Relaxed structures from a DFT study of Na on Ga's site in GaAl7N8 (Cm)

They can include metastable forms and reference structures, such as a clean host or a free molecule. Learned potentials proposed many of the starting structures, and made any amorphous part.

A periodic cell (Al28Ga3N32Na, charge -2), relaxed in r2SCAN:
64
Lattice="-5.0094 -6.2314 -5.3961 5.0094 -6.2314 5.3961 -5.0098 -6.2314 5.3975" pbc="T T T"
Al -4.989 -7.814 -2.702
N -4.374 -9.372 -1.81
Al -2.483 -9.352 -1.798
N -4.419 -6.23 -1.799
Al -2.518 -6.23 -1.806
Al -2.482 -3.107 -1.798
N -6.899 -12.461 0.002
Al -4.954 -12.461 0.003
Ga -5.018 -9.36 -0.003
N -6.955 -9.337 -0.012
N -1.896 -9.344 0.004
Al -4.994 -6.23 0.001
N -1.964 -6.23 0
N -1.896 -3.115 0.004
Al -7.527 -10.897 0.914
N -4.419 -10.915 0.948
Al -2.509 -10.916 0.896
N -4.396 -7.778 0.884
Al -2.507 -7.798 0.904
N 0.617 -7.787 0.905
Al -2.508 -4.662 0.904
N 0.616 -4.674 0.905
N 0.687 -10.697 1.029
N 0.687 -1.762 1.029
N -6.892 -14.013 2.725
Al -5.006 -14.023 2.713
N -1.896 -14.026 2.707
N -6.892 -10.909 2.726
Al -5.006 -10.899 2.713
N -1.895 -10.896 2.706
Al 0.021 -10.876 2.695
Al -4.987 -7.767 2.682
N -1.877 -7.81 2.687
Al 0.011 -7.793 2.686
Al 0.01 -4.666 2.686
N -1.877 -4.649 2.687
N -4.301 -6.229 3.335
N -4.414 -15.58 3.595
Al -2.511 -15.58 3.591
N -4.373 -12.461 3.556
Al -2.473 -12.461 3.589
N -4.415 -9.343 3.596
Al -2.511 -9.342 3.59
N 0.636 -9.318 3.586
Al -2.494 -6.23 3.576
N 0.567 -6.229 3.561
Al 2.487 -6.229 3.602
Al -4.985 -15.584 5.42
Ga -5.019 -12.462 5.386
N -1.893 -12.462 5.396
N -1.946 -9.354 5.383
Al -4.985 -9.339 5.42
Ga -0.009 -9.332 5.393
Na -4.997 -6.23 5.382
N 2.823 -6.229 5.389
Al -2.504 -14.02 6.295
Al -2.504 -10.903 6.295
N 0.613 -10.913 6.28
Al -2.518 -7.794 6.31
N 0.59 -7.777 6.344
Al 2.5 -7.775 6.293
N -1.896 -14.017 8.085
N -1.897 -10.905 8.084
Al 0.021 -10.924 8.078

A periodic cell (Al28Ga3N32Na, atomic moments summing to 1.4 μB), relaxed in r2SCAN:
64
Lattice="-5.0094 -6.2314 -5.3961 5.0094 -6.2314 5.3961 -5.0098 -6.2314 5.3975" pbc="T T T"
Al -5.01 -7.809 -2.649
Al -7.52 -9.356 -1.805
N -4.37 -9.37 -1.82
Al -2.479 -9.347 -1.803
N -4.415 -6.23 -1.801
Al -2.509 -6.229 -1.803
Al -2.48 -3.112 -1.803
Ga -5.014 -9.356 -0.008
N -6.955 -9.341 -0.009
N -1.896 -9.344 0.001
Al -4.991 -6.23 0.005
N -1.956 -6.23 -0.002
N -1.897 -3.116 0
Al -7.488 -10.893 0.917
N -4.411 -10.934 0.929
Al -2.517 -10.869 0.923
N -4.391 -7.78 0.883
Al -2.503 -7.789 0.904
N 0.626 -7.797 0.917
Al -2.504 -4.671 0.904
N 0.626 -4.662 0.916
N 0.681 -10.676 1.044
N 0.681 -1.785 1.044
N -6.892 -14.012 2.714
Al -5.001 -14.013 2.709
N -1.898 -14.025 2.709
N -6.892 -10.909 2.714
Al -5.001 -10.909 2.709
N -1.897 -10.898 2.708
Al 0 -10.882 2.746
Al -4.997 -7.786 2.666
N -1.878 -7.801 2.691
Al 0.011 -7.791 2.694
N -1.878 -4.658 2.69
Al 0.011 -4.669 2.694
N -4.327 -6.23 3.343
Al 2.495 -6.229 3.55
N -4.415 -15.578 3.588
N -4.375 -12.461 3.559
Al -2.483 -12.461 3.601
N -4.415 -9.344 3.587
Al -2.51 -9.335 3.591
N 0.64 -9.322 3.577
Al -2.491 -6.23 3.566
N 0.584 -6.23 3.586
Al -5.008 -15.548 5.383
Ga -5.02 -12.461 5.383
N -1.888 -12.461 5.397
Al -5.009 -9.375 5.381
N -1.946 -9.349 5.387
Ga -0.004 -9.336 5.389
Na -4.979 -6.23 5.397
N -1.928 -6.229 5.393
Al 0.005 -6.23 5.393
N 2.824 -6.23 5.391
Al -2.491 -14.015 6.293
Al -2.492 -10.907 6.293
N 0.618 -10.912 6.279
Al -2.477 -7.797 6.312
N 0.597 -7.757 6.325
Al 2.491 -7.823 6.319
N -1.894 -14.022 8.086
N -1.894 -10.899 8.085
Al 0.012 -10.904 8.063

A periodic cell (Al28Ga3N32Na, charge +2), relaxed in r2SCAN:
64
Lattice="-5.0094 -6.2314 -5.3961 5.0094 -6.2314 5.3961 -5.0098 -6.2314 5.3975" pbc="T T T"
N -3.987 -6.888 -4.027
N -3.974 -5.582 -4.009
Al -5.042 -7.7 -2.512
N -4.403 -9.325 -1.885
Al -2.521 -9.369 -1.844
Al -2.531 -6.234 -1.729
N -4.43 -6.235 -1.568
N -7.026 -9.381 -0.006
N -1.924 -9.363 -0.013
Ga -5.045 -9.332 -0.028
N -1.943 -6.233 0.041
Ga -0.007 -6.224 0.004
N -1.925 -3.1 -0.014
Al -7.233 -11.01 0.868
N -4.47 -10.886 0.921
Al -2.584 -10.906 0.905
N -4.425 -7.804 0.91
Al -2.553 -7.788 0.928
N 0.613 -7.838 0.905
Al -2.549 -4.673 0.924
N 0.612 -4.612 0.905
N -6.912 -14.004 2.731
Al -5.009 -13.998 2.674
N -1.893 -14.015 2.683
N -6.912 -10.924 2.735
Al -5.01 -10.926 2.68
N -1.892 -10.913 2.682
Al -5.006 -7.768 2.683
N -1.898 -7.83 2.673
Al -0.033 -7.808 2.67
Al -0.034 -4.654 2.671
N -1.899 -4.634 2.672
Al -0.03 -10.998 2.891
N -4.279 -6.231 3.326
N 0.606 -9.37 3.51
Al -2.461 -6.232 3.539
N 0.563 -6.231 3.454
Al 2.434 -6.234 3.53
N -4.425 -15.573 3.568
Al -2.516 -15.59 3.576
N -4.386 -12.463 3.559
Al -2.495 -12.465 3.607
N -4.423 -9.355 3.569
Al -2.515 -9.337 3.575
Al 2.488 -9.327 3.553
Na 4.728 -6.091 5.15
Al -5.15 -15.272 5.195
Al -5.146 -9.626 5.202
N -1.699 -6.233 5.28
Al 0.225 -6.232 5.312
N -1.946 -12.463 5.42
Ga -0.034 -9.359 5.366
N -2.015 -9.315 5.389
N 2.635 -6.229 5.367
Al -0.045 -12.465 5.534
Al -2.506 -14.038 6.302
Al -2.506 -10.889 6.302
N 0.588 -10.891 6.298
N 0.547 -7.809 6.315
Al 2.438 -7.785 6.296
Al -2.233 -7.686 6.26
N -1.903 -14.023 8.082
N -1.899 -10.905 8.082
Al 0.009 -10.924 8.064

A periodic cell (Al28Ga3N32Na, charge -1, atomic moments summing to 0.7 μB), relaxed in r2SCAN:
64
Lattice="-5.0094 -6.2314 -5.3961 5.0094 -6.2314 5.3961 -5.0098 -6.2314 5.3975" pbc="T T T"
Al -4.998 -7.807 -2.675
N -4.366 -9.365 -1.819
Al -2.475 -9.348 -1.802
N -4.41 -6.225 -1.804
Al -2.507 -6.225 -1.805
Al -2.473 -3.098 -1.801
Na -9.986 -12.455 -0.001
N -2.164 -12.454 -0.005
N -6.952 -9.332 -0.015
Ga -5.011 -9.35 -0.007
N -1.892 -9.34 0.002
Al -4.987 -6.225 0.001
N -1.953 -6.224 -0.001
N -1.892 -3.108 0.002
Al -7.481 -10.892 0.912
N -4.418 -10.914 0.938
Al -2.514 -10.9 0.898
N -4.389 -7.772 0.881
Al -2.502 -7.789 0.904
N 0.628 -7.792 0.908
Al -2.501 -4.659 0.903
N 0.627 -4.66 0.908
N 0.701 -10.674 1.041
N 0.701 -1.77 1.038
N -6.888 -14.009 2.72
Al -4.999 -14.015 2.707
N -1.893 -14.018 2.702
N -6.889 -10.902 2.72
Al -4.999 -10.897 2.709
N -1.893 -10.892 2.7
Al 0.009 -10.876 2.727
Al -4.985 -7.764 2.675
N -1.87 -7.803 2.686
Al 0.016 -7.784 2.688
Al 0.016 -4.663 2.688
N -1.871 -4.646 2.686
N -4.303 -6.223 3.345
N -4.41 -15.576 3.588
Al -2.505 -15.576 3.585
N -4.371 -12.457 3.555
Al -2.475 -12.455 3.59
N -4.411 -9.336 3.59
Al -2.507 -9.335 3.584
N 0.644 -9.316 3.574
Al -2.486 -6.224 3.565
N 0.58 -6.223 3.566
Al 2.5 -6.223 3.593
Al -4.998 -15.56 5.39
Ga -5.014 -12.456 5.382
N -1.886 -12.456 5.392
Al -4.995 -9.349 5.395
N -1.941 -9.348 5.379
Ga -0.001 -9.33 5.388
N -1.895 -6.225 5.39
Al 0.05 -6.225 5.392
Al -2.489 -14.01 6.294
Al -2.49 -10.9 6.292
N 0.62 -10.908 6.275
Al -2.478 -7.79 6.308
N 0.594 -7.767 6.333
Al 2.499 -7.779 6.294
N -1.888 -14.01 8.083
N -1.889 -10.899 8.082
Al 0.023 -10.916 8.069

A periodic cell (Al28Ga3N32Na, charge +1, atomic moments summing to 2.1 μB), relaxed in r2SCAN:
64
Lattice="-5.0094 -6.2314 -5.3961 5.0094 -6.2314 5.3961 -5.0098 -6.2314 5.3975" pbc="T T T"
Al -5.022 -7.804 -2.64
N -4.375 -9.364 -1.822
Al -2.487 -9.347 -1.8
N -4.413 -6.23 -1.809
Al -2.507 -6.23 -1.803
Al -2.488 -3.111 -1.8
N -6.947 -12.462 0.003
Al -5.002 -12.461 0.005
Ga -5.011 -9.352 -0.006
N -6.953 -9.336 -0.005
N -1.9 -9.347 -0.001
Al -4.998 -6.229 -0.005
N -1.952 -6.229 -0.003
Ga -0.009 -6.231 -0.009
N -1.899 -3.112 0
Al -7.461 -10.888 0.921
N -4.414 -10.929 0.93
Al -2.521 -10.867 0.926
N -4.384 -7.76 0.896
Al -2.493 -7.789 0.897
N 0.625 -7.802 0.923
Al -2.494 -4.67 0.898
N 0.624 -4.66 0.923
N 0.685 -10.673 1.032
N 0.686 -1.79 1.036
N -6.894 -14.017 2.717
Al -5.002 -14.007 2.712
N -1.901 -14.022 2.705
N -6.895 -10.905 2.718
Al -5.002 -10.914 2.71
N -1.9 -10.899 2.706
Al -5.024 -7.839 2.652
N -1.885 -7.806 2.689
Al 0.008 -7.793 2.697
N -1.886 -4.654 2.69
Al 0.006 -4.665 2.697
Al -0.012 -10.887 2.753
N -4.299 -6.23 3.296
N -4.414 -15.576 3.592
Al -2.507 -15.578 3.595
N -4.377 -12.46 3.564
Al -2.487 -12.46 3.602
N -4.414 -9.346 3.594
Al -2.508 -9.343 3.595
N 0.634 -9.327 3.572
Al -2.417 -6.23 3.568
N 0.569 -6.229 3.591
Al 2.469 -6.229 3.551
Al -5.019 -15.528 5.376
N -1.89 -12.461 5.398
Al -5.019 -9.396 5.377
N -1.942 -9.355 5.391
Ga -0.001 -9.339 5.389
Na -4.956 -6.234 5.373
N 2.842 -6.229 5.394
Al -2.494 -14.01 6.293
Al -2.495 -10.912 6.292
N 0.624 -10.93 6.293
Al -2.451 -7.805 6.317
N 0.593 -7.762 6.326
Al 2.486 -7.824 6.322
Al -0.015 -10.852 8.049
N -1.898 -14.015 8.094
N -1.899 -10.906 8.093

A periodic cell (Al56Ga7N64Na, charge -2), relaxed in r2SCAN:
128
Lattice="-10.0192 -6.2314 0.0014 10.0192 -6.2314 -0.0014 -0.0004 -6.2314 10.7936" pbc="T T T"
N -1.9 -9.34 0.005
Al 0.024 -9.349 0.025
N -6.921 -6.232 0.002
Al -5.023 -6.231 0.004
N 3.144 -6.232 0.005
Al 5.095 -6.232 0.003
N -1.9 -3.124 0.005
Al 0.023 -3.114 0.025
Al -2.509 -10.913 0.902
Al 2.478 -10.896 0.914
Al -7.541 -7.799 0.916
Al -2.496 -7.795 0.904
N 0.626 -7.789 0.917
Al 2.521 -7.785 0.9
N 5.599 -7.79 0.947
Al 7.51 -7.782 0.901
N -4.389 -7.749 0.925
N -4.389 -4.714 0.924
Al -2.496 -4.669 0.905
N 0.626 -4.673 0.918
Al 2.521 -4.678 0.9
N 5.599 -4.673 0.947
N 0.679 -10.697 1.03
N 0.679 -1.766 1.029
Al -5.017 -10.9 2.709
N -1.903 -10.901 2.712
Al 0.012 -10.89 2.691
N 3.134 -10.913 2.716
N -6.885 -7.782 2.717
Al -5.001 -7.785 2.702
N -1.89 -7.794 2.702
Al 0.017 -7.798 2.695
N 3.102 -7.787 2.711
Al 5.002 -7.794 2.707
N 8.117 -7.794 2.711
Al -5 -4.677 2.702
N -1.89 -4.669 2.702
Al 0.017 -4.665 2.695
N 3.102 -4.676 2.711
Al 0.012 -1.573 2.691
Al -2.488 -12.463 3.591
N 0.591 -12.463 3.61
Al 2.494 -12.463 3.588
Al -2.512 -9.351 3.59
Al 2.509 -9.356 3.594
Al -7.51 -9.338 3.596
N -4.417 -9.345 3.606
N 0.618 -9.339 3.593
N 5.602 -9.35 3.604
Al 7.507 -9.344 3.589
N -4.371 -6.231 3.565
Al -2.477 -6.232 3.596
N 0.585 -6.231 3.598
Al 2.485 -6.232 3.596
N 5.625 -6.231 3.565
N 0.618 -3.124 3.594
Ga -0.012 -15.571 5.4
N -1.907 -12.463 5.401
Al 0.003 -12.463 5.397
N 3.051 -12.463 5.397
Ga 5.005 -12.462 5.394
Ga -0.013 -9.354 5.4
N -6.911 -9.348 5.399
Al -5.007 -9.347 5.4
N -1.969 -9.348 5.396
N 3.108 -9.346 5.398
Al 5.012 -9.347 5.399
N 8.051 -9.346 5.395
N -1.9 -6.231 5.399
Al 0.012 -6.231 5.404
N 3.045 -6.231 5.399
Ga 4.999 -6.231 5.4
Al -2.5 -14.017 6.306
N 0.613 -13.982 6.325
Al 2.506 -14.026 6.302
Al -7.522 -10.899 6.313
N -4.393 -10.873 6.321
Al -2.5 -10.908 6.306
N 0.613 -10.943 6.325
Al 2.506 -10.899 6.302
N 5.623 -10.871 6.315
Al 7.518 -10.909 6.306
N -4.397 -7.822 6.316
Al -2.501 -7.785 6.307
N 0.608 -7.78 6.293
Al 2.496 -7.795 6.311
N 5.627 -7.82 6.32
N 0.608 -4.683 6.292
Al -5.001 -14.026 8.104
N -1.896 -14.015 8.098
Al 0.009 -14.02 8.105
N 3.106 -14.028 8.092
N -6.883 -10.889 8.091
Al -5.001 -10.899 8.104
N -1.895 -10.911 8.098
Al 0.009 -10.905 8.105
N 3.106 -10.898 8.092
Al 5.005 -10.9 8.093
N 8.121 -10.908 8.088
Al -5.014 -7.795 8.094
N -1.899 -7.787 8.09
Al 0.016 -7.768 8.089
N 3.136 -7.806 8.09
Al 0.016 -4.695 8.089
N 0.699 -6.232 8.744
Al -2.473 -15.587 9
N 0.594 -15.575 8.991
Al 2.497 -15.586 8.992
Al -7.521 -12.463 8.977
N -4.41 -12.463 8.996
Al -2.509 -12.463 8.996
N 0.639 -12.463 8.953
Al 2.543 -12.463 9.005
N 5.571 -12.463 8.954
Al 7.495 -12.463 9.001
N 0.594 -9.351 8.991
N 5.649 -9.35 8.953
N -4.37 -9.344 8.954
Al -2.473 -9.339 9
Al 2.497 -9.34 8.992
Ga -5.013 -15.572 10.793
N 3.07 -15.575 10.781
N -1.956 -12.463 10.792
Ga 0.002 -12.463 10.789
N 7.811 -12.463 10.79
Ga -5.013 -9.354 10.793
N 3.07 -9.351 10.781
Na -0.004 -6.232 10.785

A periodic cell (Al56Ga7N64Na, charge -1, atomic moments summing to 0.7 μB), relaxed in r2SCAN:
128
Lattice="-10.0192 -6.2314 0.0014 10.0192 -6.2314 -0.0014 -0.0004 -6.2314 10.7936" pbc="T T T"
Ga -5.012 -9.343 0.001
N -1.906 -9.338 0.005
Al 0.007 -9.326 0.014
N -6.937 -6.23 0.005
Al -5.026 -6.231 0.005
N 3.136 -6.232 0.002
Al 5.072 -6.231 0.005
N 7.846 -6.231 0.006
Ga -5.011 -3.118 0.001
N -1.907 -3.124 0.005
Al 0.007 -3.136 0.014
Al -2.515 -10.907 0.907
Al 2.5 -10.889 0.915
Al -7.52 -7.805 0.916
Al -2.503 -7.79 0.906
N 0.62 -7.789 0.922
Al 2.517 -7.784 0.899
N 5.6 -7.784 0.944
Al 7.505 -7.787 0.906
N -4.396 -7.748 0.926
N -4.397 -4.712 0.926
Al -2.503 -4.672 0.907
N 0.62 -4.673 0.922
Al 2.517 -4.68 0.899
N 5.6 -4.678 0.943
N 0.676 -10.682 1.033
N 0.676 -1.779 1.032
Al -5.018 -10.898 2.71
N -1.906 -10.899 2.71
Al -0.004 -10.889 2.711
N 3.132 -10.91 2.711
N -6.888 -7.784 2.713
Al -5.001 -7.784 2.707
N -1.895 -7.794 2.701
Al 0.011 -7.793 2.699
N 3.101 -7.787 2.706
Al 5.001 -7.795 2.709
N 8.112 -7.795 2.709
Al -5.001 -4.677 2.707
N -1.895 -4.67 2.702
Al 0.011 -4.67 2.699
N 3.102 -4.677 2.706
Al -0.004 -1.572 2.711
Al -2.494 -12.463 3.593
N 0.592 -12.462 3.599
Al 2.498 -12.463 3.586
Al 2.516 -9.353 3.597
N 5.607 -9.35 3.603
Al -7.503 -9.341 3.598
N -4.413 -9.343 3.604
Al -2.511 -9.349 3.596
N 0.621 -9.337 3.59
Al 7.509 -9.346 3.595
N -4.37 -6.231 3.566
Al -2.477 -6.231 3.601
N 0.588 -6.232 3.602
Al 2.489 -6.232 3.598
N 5.625 -6.231 3.561
N 0.622 -3.126 3.589
Ga -0.011 -15.572 5.403
N -1.904 -12.463 5.399
Al 0.004 -12.462 5.393
N 3.051 -12.463 5.394
Ga 5.005 -12.462 5.396
Ga -0.011 -9.352 5.403
N 3.11 -9.351 5.4
N -6.909 -9.343 5.401
Al -5.005 -9.346 5.399
N -1.964 -9.348 5.401
Al 5.014 -9.347 5.398
N 8.055 -9.346 5.4
N -1.9 -6.231 5.404
Al 0.01 -6.231 5.404
N 3.049 -6.231 5.401
Ga 5.001 -6.231 5.398
Al -2.501 -14.015 6.306
N 0.611 -13.981 6.322
Al 2.506 -14.023 6.304
Al -7.512 -10.897 6.309
N -4.392 -10.873 6.321
Al -2.501 -10.91 6.306
N 0.611 -10.943 6.322
Al 2.506 -10.902 6.304
N 5.623 -10.871 6.318
Al 7.517 -10.909 6.309
N -4.397 -7.822 6.319
Al -2.502 -7.784 6.31
N 0.615 -7.774 6.301
Al 2.507 -7.797 6.308
N 5.628 -7.82 6.318
N 0.614 -4.688 6.301
Al -5 -14.027 8.1
N -1.896 -14.016 8.1
Al 0.007 -14.016 8.101
N 3.107 -14.027 8.094
N -6.885 -10.887 8.094
Al -5 -10.898 8.1
N -1.896 -10.911 8.1
Al 0.007 -10.909 8.101
N 3.107 -10.9 8.094
Al 5.006 -10.902 8.095
N 8.118 -10.908 8.096
Al -5.014 -7.792 8.097
N -1.901 -7.786 8.097
Al 0.004 -7.789 8.088
N 3.135 -7.807 8.092
Al 0.004 -4.674 8.088
N 0.704 -6.231 8.739
Al -2.482 -15.585 8.999
N 0.589 -15.571 8.995
Al 2.495 -15.581 8.991
Al -7.495 -12.463 8.971
N -4.419 -12.462 8.998
Al -2.515 -12.463 8.993
N 0.632 -12.463 8.957
Al 2.536 -12.463 9.001
N 5.575 -12.463 8.967
Al 7.492 -12.463 9.001
N 0.59 -9.354 8.995
N -4.376 -9.344 8.957
Al -2.482 -9.341 8.999
Al 2.496 -9.344 8.991
N 5.643 -9.35 8.956
N 3.069 -15.573 10.781
Na -9.996 -12.461 10.793
N -1.959 -12.463 10.79
Ga -0.003 -12.462 10.79
N 3.069 -9.353 10.781

A periodic cell (Al28Ga3N32Na, charge -2), relaxed in HSE06:
64
Lattice="-5.0094 -6.2314 -5.3961 5.0094 -6.2314 5.3961 -5.0098 -6.2314 5.3975" pbc="T T T"
Al -4.986 -7.813 -2.703
N -4.377 -9.374 -1.808
Al -2.483 -9.349 -1.8
N -4.417 -6.23 -1.796
Al -2.517 -6.23 -1.805
Al -2.483 -3.111 -1.8
Al -4.953 -12.461 0.002
Ga -5.021 -9.359 -0.002
Al 0.019 -9.354 0.025
N -6.956 -9.338 -0.014
N -1.902 -9.346 0.002
Al -4.997 -6.23 0.002
N -1.966 -6.23 0.003
Ga -0.012 -6.23 -0.012
N -1.902 -3.114 0.001
Al 0.019 -3.106 0.024
Al -7.523 -10.898 0.915
N -4.42 -10.914 0.949
Al -2.509 -10.916 0.897
N -4.395 -7.779 0.883
Al -2.505 -7.8 0.906
N 0.618 -7.786 0.899
Al -2.505 -4.659 0.905
N 0.618 -4.673 0.898
N 0.691 -10.694 1.028
N 0.691 -1.765 1.028
N -6.891 -14.011 2.726
Al -5.005 -14.026 2.716
N -1.895 -14.023 2.705
N -6.891 -10.912 2.726
Al -5.005 -10.897 2.716
N -1.896 -10.899 2.705
Al 0.023 -10.877 2.693
Al -4.989 -7.767 2.682
N -1.877 -7.811 2.688
Al 0.011 -7.793 2.681
Al 0.012 -4.667 2.681
N -1.877 -4.648 2.688
N -4.299 -6.23 3.334
N -4.411 -15.582 3.6
Al -2.508 -15.578 3.587
N -4.372 -12.461 3.557
Al -2.469 -12.461 3.591
N -4.412 -9.34 3.599
Al -2.509 -9.345 3.588
N 0.632 -9.317 3.588
Al -2.491 -6.229 3.574
N 0.565 -6.23 3.56
Al 2.484 -6.23 3.6
N -1.896 -12.461 5.399
N -1.947 -9.353 5.382
Ga -0.011 -9.332 5.394
Na -4.997 -6.23 5.385
N -1.89 -6.23 5.396
N 2.818 -6.23 5.387
Al -2.502 -14.02 6.296
Al -2.501 -10.902 6.297
N 0.614 -10.912 6.279
Al -2.514 -7.793 6.312
N 0.589 -7.777 6.346
Al 2.5 -7.775 6.293
N -1.899 -14.019 8.086
N -1.898 -10.903 8.087
Al 0.021 -10.924 8.078

A periodic cell (Al28Ga3N32Na, charge -1, net moment 1 μB), relaxed in HSE06:
64
Lattice="-5.0094 -6.2314 -5.3961 5.0094 -6.2314 5.3961 -5.0098 -6.2314 5.3975" pbc="T T T"
Al -4.995 -7.826 -2.7
Al -7.516 -9.354 -1.816
N -4.381 -9.378 -1.809
Al -2.491 -9.356 -1.812
N -4.417 -6.241 -1.799
Al -2.512 -6.241 -1.804
Al -2.47 -3.106 -1.795
Na -9.99 -12.432 0.005
N -2.17 -12.448 -0.001
Ga -5.016 -9.353 -0.005
N -1.911 -9.351 -0.001
N -6.963 -9.342 -0.011
Al -4.999 -6.238 0.007
N -1.961 -6.236 0
Ga -0.012 -6.232 -0.013
N -1.899 -3.114 0.001
Al 0.019 -3.107 0.022
Al -7.413 -10.913 0.91
N -4.441 -10.919 0.946
Al -2.539 -10.914 0.898
N -4.399 -7.781 0.889
Al -2.512 -7.796 0.907
N 0.622 -7.819 0.904
Al -2.502 -4.663 0.901
N 0.618 -4.68 0.902
N 0.686 -1.751 1.026
N 0.72 -10.632 1.063
N -6.891 -14.017 2.721
Al -5.006 -14.024 2.696
N -1.899 -14.03 2.705
N -6.897 -10.913 2.724
Al -5.002 -10.9 2.723
N -1.906 -10.904 2.702
Al -4.991 -7.765 2.691
N -1.88 -7.814 2.686
Al 0.004 -7.791 2.686
N -1.877 -4.654 2.685
Al 0.01 -4.675 2.684
Al -0.021 -10.902 2.774
N -4.307 -6.223 3.35
N -4.413 -15.586 3.584
N -4.379 -12.47 3.557
Al -2.481 -12.474 3.591
N -4.417 -9.343 3.599
Al -2.519 -9.341 3.591
N 0.639 -9.332 3.559
Al -2.495 -6.231 3.562
N 0.571 -6.238 3.561
Al 2.493 -6.228 3.601
Al -5.036 -15.53 5.352
N -1.898 -12.467 5.393
N -1.942 -9.359 5.377
Ga -0.008 -9.339 5.39
N -1.901 -6.241 5.39
Al 0.055 -6.238 5.39
Al -2.49 -14.017 6.3
Al -2.501 -10.909 6.292
N 0.617 -10.918 6.269
Al -2.512 -7.807 6.311
N 0.595 -7.78 6.327
Al 2.507 -7.775 6.29
N -1.898 -14.018 8.089
N -1.899 -10.907 8.08
Al 0.016 -10.929 8.062

A periodic cell (Al28Ga3N32Na, net moment 2 μB), relaxed in HSE06:
64
Lattice="-5.0094 -6.2314 -5.3961 5.0094 -6.2314 5.3961 -5.0098 -6.2314 5.3975" pbc="T T T"
Al -5.014 -7.808 -2.642
Al -7.521 -9.36 -1.8
N -4.372 -9.367 -1.822
Al -2.48 -9.351 -1.808
N -4.416 -6.229 -1.803
Al -2.51 -6.229 -1.804
Al -2.481 -3.109 -1.809
N -2.192 -12.461 0.008
Ga -5.011 -9.353 -0.008
N -6.952 -9.345 -0.008
N -1.898 -9.347 -0.003
Al -4.991 -6.229 0.007
N -1.955 -6.229 -0.003
N -1.899 -3.112 -0.003
Al -7.474 -10.898 0.916
N -4.412 -10.932 0.928
Al -2.523 -10.856 0.934
N -4.392 -7.782 0.879
Al -2.504 -7.788 0.903
N 0.624 -7.799 0.911
Al -2.505 -4.671 0.903
N 0.624 -4.659 0.911
N 0.682 -10.678 1.044
N 0.685 -1.787 1.046
N -6.892 -14.013 2.716
Al -5 -14.016 2.712
N -1.899 -14.026 2.712
N -6.891 -10.91 2.715
Al -5 -10.906 2.71
N -1.899 -10.896 2.712
Al -4.987 -7.767 2.671
N -1.879 -7.804 2.688
Al 0.008 -7.794 2.69
N -1.879 -4.655 2.688
Al 0.008 -4.666 2.69
Al -0.003 -10.882 2.751
N -4.327 -6.23 3.355
Al 2.494 -6.23 3.537
N -4.414 -15.58 3.589
N -4.378 -12.461 3.562
Al -2.485 -12.461 3.602
N -4.414 -9.342 3.588
Al -2.511 -9.331 3.596
N 0.636 -9.323 3.576
Al -2.513 -6.23 3.56
N 0.588 -6.23 3.581
Al -5.011 -15.546 5.379
Ga -5.018 -12.461 5.387
N -1.89 -12.461 5.398
Al -5.013 -9.379 5.375
N -1.943 -9.345 5.389
Ga -0.002 -9.338 5.388
Na -4.973 -6.232 5.393
N -1.918 -6.23 5.392
Al 0.009 -6.229 5.389
Al -2.492 -14.019 6.291
Al -2.491 -10.904 6.291
N 0.617 -10.909 6.276
Al -2.459 -7.793 6.312
N 0.596 -7.758 6.325
Al 2.485 -7.834 6.33
N -1.894 -14.019 8.084
N -1.894 -10.903 8.084
Al 0.022 -10.924 8.069

A periodic cell (Al28Ga3N32Na, charge +2), relaxed in HSE06:
64
Lattice="-5.0094 -6.2314 -5.3961 5.0094 -6.2314 5.3961 -5.0098 -6.2314 5.3975" pbc="T T T"
N -3.983 -6.874 -4.024
N -3.97 -5.599 -4.01
Al -5.049 -7.701 -2.508
N -4.404 -9.323 -1.888
Al -2.519 -9.365 -1.846
Al -2.522 -6.234 -1.732
N -4.43 -6.235 -1.572
N -7.021 -9.379 -0.007
N -1.925 -9.364 -0.012
Ga -5.045 -9.332 -0.033
N -1.94 -6.233 0.04
Ga -0.003 -6.224 0.013
N -1.925 -3.101 -0.014
Al -7.215 -11.008 0.869
N -4.475 -10.883 0.923
Al -2.591 -10.904 0.907
N -4.427 -7.807 0.908
Al -2.555 -7.787 0.929
N 0.613 -7.841 0.901
Al -2.55 -4.675 0.925
N 0.612 -4.608 0.901
N -6.908 -14.004 2.731
Al -5.009 -14.001 2.676
N -1.897 -14.011 2.685
N -6.908 -10.925 2.735
Al -5.011 -10.923 2.683
N -1.896 -10.917 2.684
Al -5.002 -7.768 2.684
N -1.899 -7.831 2.672
Al -0.035 -7.808 2.669
Al -0.036 -4.654 2.669
N -1.9 -4.633 2.671
Al -0.037 -10.996 2.894
N -4.282 -6.23 3.333
N 0.564 -6.231 3.45
N 0.606 -9.372 3.505
Al -2.462 -6.232 3.541
Al 2.432 -6.235 3.526
N -4.424 -15.573 3.575
Al -2.516 -15.591 3.577
N -4.394 -12.464 3.566
Al -2.504 -12.464 3.609
N -4.422 -9.354 3.576
Al -2.515 -9.336 3.577
Al 2.49 -9.332 3.551
Na 4.71 -6.083 5.139
Al -5.158 -15.27 5.194
Al -5.151 -9.626 5.201
N -1.691 -6.233 5.281
Al 0.236 -6.233 5.309
N -1.945 -12.463 5.417
Ga -0.032 -9.359 5.36
N -2.008 -9.317 5.388
N 2.622 -6.23 5.368
Al -0.043 -12.465 5.535
Al -2.502 -14.037 6.302
Al -2.501 -10.888 6.302
N 0.586 -10.888 6.294
N 0.544 -7.812 6.316
Al 2.434 -7.789 6.297
Al -2.214 -7.688 6.261
N -1.904 -14.026 8.083
N -1.9 -10.904 8.084
Al 0.013 -10.923 8.063
